Relaxed structures from a DFT study of SiH2F adsorbed on Si-terminated Mo3Si(110)

They can include metastable forms and reference structures, such as a clean host or a free molecule. Learned potentials proposed many of the starting structures, and made any amorphous part.

A slab (FH2Mo48Si25), relaxed in rev-vdW-DF2 with the first 32 atoms held:
76
Lattice="11.9807 0 0 -3.9936 11.2955 0 0 0 22.5" pbc="T T F"
Si 5.99 0 6
Si 9.984 1.412 6
Si 1.997 2.824 6
Si 5.99 4.236 6
Si -1.997 5.648 6
Si 1.997 7.06 6
Si 5.99 8.472 6
Si -1.997 9.884 6
Mo 0.499 0.706 6.865
Mo 3.494 0.706 6.865
Mo -0.499 3.53 6.865
Mo 8.486 3.53 6.865
Mo 4.493 6.354 6.865
Mo 7.488 6.354 6.865
Mo 0.499 9.178 6.865
Mo 3.494 9.178 6.865
Mo 7.987 0.706 7.729
Mo 5.99 2.118 7.729
Mo 3.994 3.53 7.729
Mo 1.997 4.942 7.729
Mo 0 6.354 7.729
Mo -1.997 7.766 7.729
Mo 7.987 9.178 7.729
Mo 5.99 10.589 7.729
Mo 1.498 2.118 8.594
Mo 10.483 2.118 8.594
Mo 6.489 4.942 8.594
Mo 9.485 4.942 8.594
Mo 2.496 7.766 8.594
Mo 5.491 7.766 8.594
Mo -1.498 10.589 8.594
Mo 1.498 10.589 8.594
Si 0.011 0.004 9.437
Si 3.989 1.402 9.425
Si 7.99 2.832 9.428
Si -0.016 4.233 9.44
Si 3.994 5.664 9.437
Si 7.99 7.052 9.435
Si -0.007 8.467 9.433
Si 3.991 9.865 9.438
Mo 9.422 0.615 10.315
Mo 6.552 0.792 10.317
Mo 5.426 3.443 10.317
Mo 2.556 3.621 10.315
Mo 1.414 6.294 10.32
Mo -2.53 9.09 10.323
Mo 6.579 9.236 10.324
Mo -1.469 6.438 10.36
Mo 2.014 0.728 11.143
Mo 0.001 2.114 11.149
Mo 9.965 3.492 11.142
Mo 7.969 4.926 11.148
Mo 5.974 6.337 11.16
Mo 3.992 7.766 11.164
Mo 2.006 9.188 11.161
Mo 0.01 10.598 11.156
Mo 4.448 2.054 12.104
Mo 7.533 2.179 12.106
Mo 0.453 4.841 12.069
Mo 3.528 5.006 12.116
Mo 4.456 10.522 12.113
Mo 7.547 10.682 12.082
Mo 8.385 7.636 12.221
Mo -0.394 7.941 12.243
Si 6.041 0.065 12.687
Si 9.938 1.337 12.689
Si 2.044 2.888 12.689
Si 5.938 4.168 12.689
Si -1.949 5.571 12.709
Si 1.958 6.988 12.696
Si 6.025 8.539 12.695
Si -2.07 9.882 12.678
H 8.29 7.723 14.028
H -0.257 7.803 14.036
Si -1.981 7.506 14.084
F -1.983 7.614 15.683

A slab (FH2Mo48Si25), relaxed in rev-vdW-DF2 with the first 32 atoms held:
76
Lattice="11.9807 0 0 -3.9936 11.2955 0 0 0 22.5" pbc="T T F"
Si 5.99 0 6
Si 9.984 1.412 6
Si 1.997 2.824 6
Si 5.99 4.236 6
Si -1.997 5.648 6
Si 1.997 7.06 6
Si 5.99 8.472 6
Si -1.997 9.884 6
Mo 0.499 0.706 6.865
Mo 3.494 0.706 6.865
Mo -0.499 3.53 6.865
Mo 8.486 3.53 6.865
Mo 4.493 6.354 6.865
Mo 7.488 6.354 6.865
Mo 0.499 9.178 6.865
Mo 3.494 9.178 6.865
Mo 7.987 0.706 7.729
Mo 5.99 2.118 7.729
Mo 3.994 3.53 7.729
Mo 1.997 4.942 7.729
Mo 0 6.354 7.729
Mo -1.997 7.766 7.729
Mo 7.987 9.178 7.729
Mo 5.99 10.589 7.729
Mo 1.498 2.118 8.594
Mo 10.483 2.118 8.594
Mo 6.489 4.942 8.594
Mo 9.485 4.942 8.594
Mo 2.496 7.766 8.594
Mo 5.491 7.766 8.594
Mo -1.498 10.589 8.594
Mo 1.498 10.589 8.594
Si 0.003 0.008 9.428
Si 3.978 1.409 9.44
Si 7.988 2.84 9.437
Si 0.003 4.228 9.435
Si 3.986 5.643 9.433
Si 7.985 7.041 9.438
Si 0.011 8.476 9.437
Si 3.989 9.874 9.425
Mo 9.419 0.62 10.317
Mo 6.55 0.797 10.315
Mo 5.407 3.47 10.32
Mo 1.463 6.266 10.323
Mo -1.408 6.411 10.324
Mo -2.559 9.086 10.315
Mo 6.551 9.263 10.317
Mo 2.525 3.614 10.359
Mo 1.978 0.668 11.142
Mo -0.018 2.102 11.148
Mo 2.014 9.199 11.143
Mo 0.001 10.585 11.149
Mo 9.968 3.513 11.16
Mo 7.985 4.942 11.165
Mo 6 6.364 11.161
Mo 4.003 7.774 11.156
Mo 4.447 2.017 12.069
Mo 7.522 2.182 12.115
Mo 8.449 7.697 12.112
Mo -0.441 7.858 12.081
Mo 4.448 10.526 12.104
Mo 7.533 10.651 12.106
Mo 0.399 4.812 12.221
Mo 3.6 5.116 12.242
Si 6.037 0.064 12.688
Si 9.932 1.345 12.689
Si 2.045 2.747 12.708
Si 5.952 4.163 12.695
Si -1.961 5.715 12.695
Si 1.924 7.058 12.678
Si 6.041 8.536 12.687
Si -2.042 9.808 12.689
H 0.304 4.906 14.028
H 3.728 4.993 14.038
Si 2.013 4.679 14.086
F 2.011 4.777 15.686

A slab (FH2Mo48Si25), relaxed in rev-vdW-DF2 with the first 32 atoms held:
76
Lattice="11.9807 0 0 -3.9936 11.2955 0 0 0 22.5" pbc="T T F"
Si 5.99 0 6
Si 9.984 1.412 6
Si 1.997 2.824 6
Si 5.99 4.236 6
Si -1.997 5.648 6
Si 1.997 7.06 6
Si 5.99 8.472 6
Si -1.997 9.884 6
Mo 0.499 0.706 6.865
Mo 3.494 0.706 6.865
Mo -0.499 3.53 6.865
Mo 8.486 3.53 6.865
Mo 4.493 6.354 6.865
Mo 7.488 6.354 6.865
Mo 0.499 9.178 6.865
Mo 3.494 9.178 6.865
Mo 7.987 0.706 7.729
Mo 5.99 2.118 7.729
Mo 3.994 3.53 7.729
Mo 1.997 4.942 7.729
Mo 0 6.354 7.729
Mo -1.997 7.766 7.729
Mo 7.987 9.178 7.729
Mo 5.99 10.589 7.729
Mo 1.498 2.118 8.594
Mo 10.483 2.118 8.594
Mo 6.489 4.942 8.594
Mo 9.485 4.942 8.594
Mo 2.496 7.766 8.594
Mo 5.491 7.766 8.594
Mo -1.498 10.589 8.594
Mo 1.498 10.589 8.594
Si 0.01 0.014 9.437
Si 3.993 1.397 9.439
Si 8 2.839 9.437
Si -0.003 4.234 9.436
Si 4.003 5.658 9.429
Si 7.972 7.055 9.438
Si 0.017 8.489 9.439
Si 3.983 9.877 9.457
Mo 9.434 0.636 10.291
Mo 6.58 0.77 10.314
Mo 5.434 3.446 10.313
Mo 2.56 3.607 10.31
Mo 1.446 6.283 10.347
Mo -1.45 6.444 10.311
Mo -2.556 9.095 10.313
Mo 6.515 9.284 10.32
Mo 4.005 7.746 11.13
Mo 2.001 0.71 11.159
Mo 0.003 2.124 11.161
Mo 9.992 3.536 11.161
Mo 7.991 4.946 11.16
Mo 5.995 6.348 11.155
Mo 1.995 9.171 11.192
Mo 0 10.588 11.158
Mo 4.44 2.07 12.109
Mo 7.547 2.203 12.08
Mo 0.432 4.849 12.084
Mo 3.536 4.988 12.092
Mo 8.45 7.707 12.11
Mo -0.475 7.815 12.096
Mo 7.545 10.671 12.078
Mo 4.383 10.443 12.252
Si 6.011 0.134 12.671
Si 9.917 1.32 12.666
Si 2.04 2.887 12.69
Si 5.946 4.176 12.684
Si -1.957 5.712 12.692
Si 1.948 6.964 12.742
Si 6.072 8.526 12.68
Si -2.038 9.823 12.684
Si 3.237 8.901 13.83
H 4.342 10.352 14.032
H 3.973 7.963 14.732
F 2.096 9.49 14.85

A slab (FH2Mo48Si25), relaxed in rev-vdW-DF2 with the first 32 atoms held:
76
Lattice="11.9807 0 0 -3.9936 11.2955 0 0 0 22.5" pbc="T T F"
Si 5.99 0 6
Si 9.984 1.412 6
Si 1.997 2.824 6
Si 5.99 4.236 6
Si -1.997 5.648 6
Si 1.997 7.06 6
Si 5.99 8.472 6
Si -1.997 9.884 6
Mo 0.499 0.706 6.865
Mo 3.494 0.706 6.865
Mo -0.499 3.53 6.865
Mo 8.486 3.53 6.865
Mo 4.493 6.354 6.865
Mo 7.488 6.354 6.865
Mo 0.499 9.178 6.865
Mo 3.494 9.178 6.865
Mo 7.987 0.706 7.729
Mo 5.99 2.118 7.729
Mo 3.994 3.53 7.729
Mo 1.997 4.942 7.729
Mo 0 6.354 7.729
Mo -1.997 7.766 7.729
Mo 7.987 9.178 7.729
Mo 5.99 10.589 7.729
Mo 1.498 2.118 8.594
Mo 10.483 2.118 8.594
Mo 6.489 4.942 8.594
Mo 9.485 4.942 8.594
Mo 2.496 7.766 8.594
Mo 5.491 7.766 8.594
Mo -1.498 10.589 8.594
Mo 1.498 10.589 8.594
Si 0 0.012 9.438
Si 3.993 1.399 9.438
Si 7.997 2.83 9.442
Si -0.007 4.228 9.427
Si 4.012 5.658 9.444
Si 7.968 7.048 9.445
Si 0.008 8.48 9.429
Si 3.988 9.873 9.441
Mo 9.405 0.627 10.309
Mo 6.574 0.765 10.315
Mo 5.461 3.43 10.321
Mo 2.566 3.617 10.314
Mo 1.441 6.267 10.318
Mo -1.441 6.44 10.317
Mo -2.566 9.091 10.312
Mo 6.515 9.275 10.325
Mo 0.017 2.135 11.14
Mo -0.018 10.572 11.14
Mo 1.997 0.707 11.154
Mo 9.984 3.539 11.153
Mo 7.985 4.942 11.176
Mo 5.986 6.349 11.174
Mo 3.992 7.765 11.177
Mo 1.998 9.169 11.156
Mo 4.439 2.043 12.09
Mo 0.455 4.878 12.102
Mo 3.552 4.997 12.114
Mo 8.433 7.716 12.116
Mo -0.458 7.827 12.102
Mo 7.539 10.676 12.09
Mo 7.594 2.18 12.219
Mo 4.393 10.513 12.262
Si 5.96 0.05 12.648
Si 10.002 1.367 12.634
Si 2.046 2.891 12.684
Si 5.959 4.144 12.717
Si -1.955 5.716 12.689
Si 1.952 6.99 12.689
Si 6.033 8.552 12.708
Si -2.048 9.819 12.681
H 4.377 10.63 14.093
Si 7.867 0.935 14.393
H 6.763 0.576 15.343
F 9.088 1.268 15.438

A slab (FH2Mo48Si25), relaxed in rev-vdW-DF2 with the first 32 atoms held:
76
Lattice="11.9807 0 0 -3.9936 11.2955 0 0 0 22.5" pbc="T T F"
Si 5.99 0 6
Si 9.984 1.412 6
Si 1.997 2.824 6
Si 5.99 4.236 6
Si -1.997 5.648 6
Si 1.997 7.06 6
Si 5.99 8.472 6
Si -1.997 9.884 6
Mo 0.499 0.706 6.865
Mo 3.494 0.706 6.865
Mo -0.499 3.53 6.865
Mo 8.486 3.53 6.865
Mo 4.493 6.354 6.865
Mo 7.488 6.354 6.865
Mo 0.499 9.178 6.865
Mo 3.494 9.178 6.865
Mo 7.987 0.706 7.729
Mo 5.99 2.118 7.729
Mo 3.994 3.53 7.729
Mo 1.997 4.942 7.729
Mo 0 6.354 7.729
Mo -1.997 7.766 7.729
Mo 7.987 9.178 7.729
Mo 5.99 10.589 7.729
Mo 1.498 2.118 8.594
Mo 10.483 2.118 8.594
Mo 6.489 4.942 8.594
Mo 9.485 4.942 8.594
Mo 2.496 7.766 8.594
Mo 5.491 7.766 8.594
Mo -1.498 10.589 8.594
Mo 1.498 10.589 8.594
Si 0.004 0.006 9.427
Si 3.977 1.402 9.436
Si 7.992 2.837 9.438
Si -0.003 4.216 9.438
Si 3.993 5.647 9.435
Si 7.977 7.046 9.435
Si 0.01 8.48 9.438
Si 3.985 9.87 9.433
Mo 9.422 0.619 10.318
Mo 6.55 0.793 10.316
Mo 5.421 3.463 10.317
Mo 1.456 6.265 10.317
Mo -1.434 6.436 10.317
Mo -2.558 9.089 10.318
Mo 6.55 9.263 10.319
Mo 2.558 3.619 10.358
Mo 1.984 0.674 11.144
Mo -0.026 2.095 11.146
Mo 9.973 3.525 11.16
Mo 7.986 4.947 11.158
Mo 5.989 6.356 11.164
Mo 3.998 7.768 11.163
Mo 2.003 9.181 11.155
Mo -0.001 10.578 11.158
Mo 4.453 2.031 12.064
Mo 7.529 2.177 12.112
Mo 0.431 4.878 12.071
Mo 8.44 7.7 12.107
Mo -0.455 7.824 12.11
Mo 4.447 10.523 12.106
Mo 7.534 10.654 12.104
Mo 3.596 5.092 12.243
Si 6.034 0.059 12.687
Si 9.929 1.344 12.691
Si 1.987 2.803 12.67
Si 5.967 4.16 12.686
Si -1.956 5.71 12.688
Si 1.937 7.021 12.682
Si 6.036 8.535 12.688
Si -2.042 9.807 12.69
H 3.748 5.226 14.081
Si 2.823 3.96 14.502
F 1.697 4.662 15.431
H 3.718 3.256 15.46
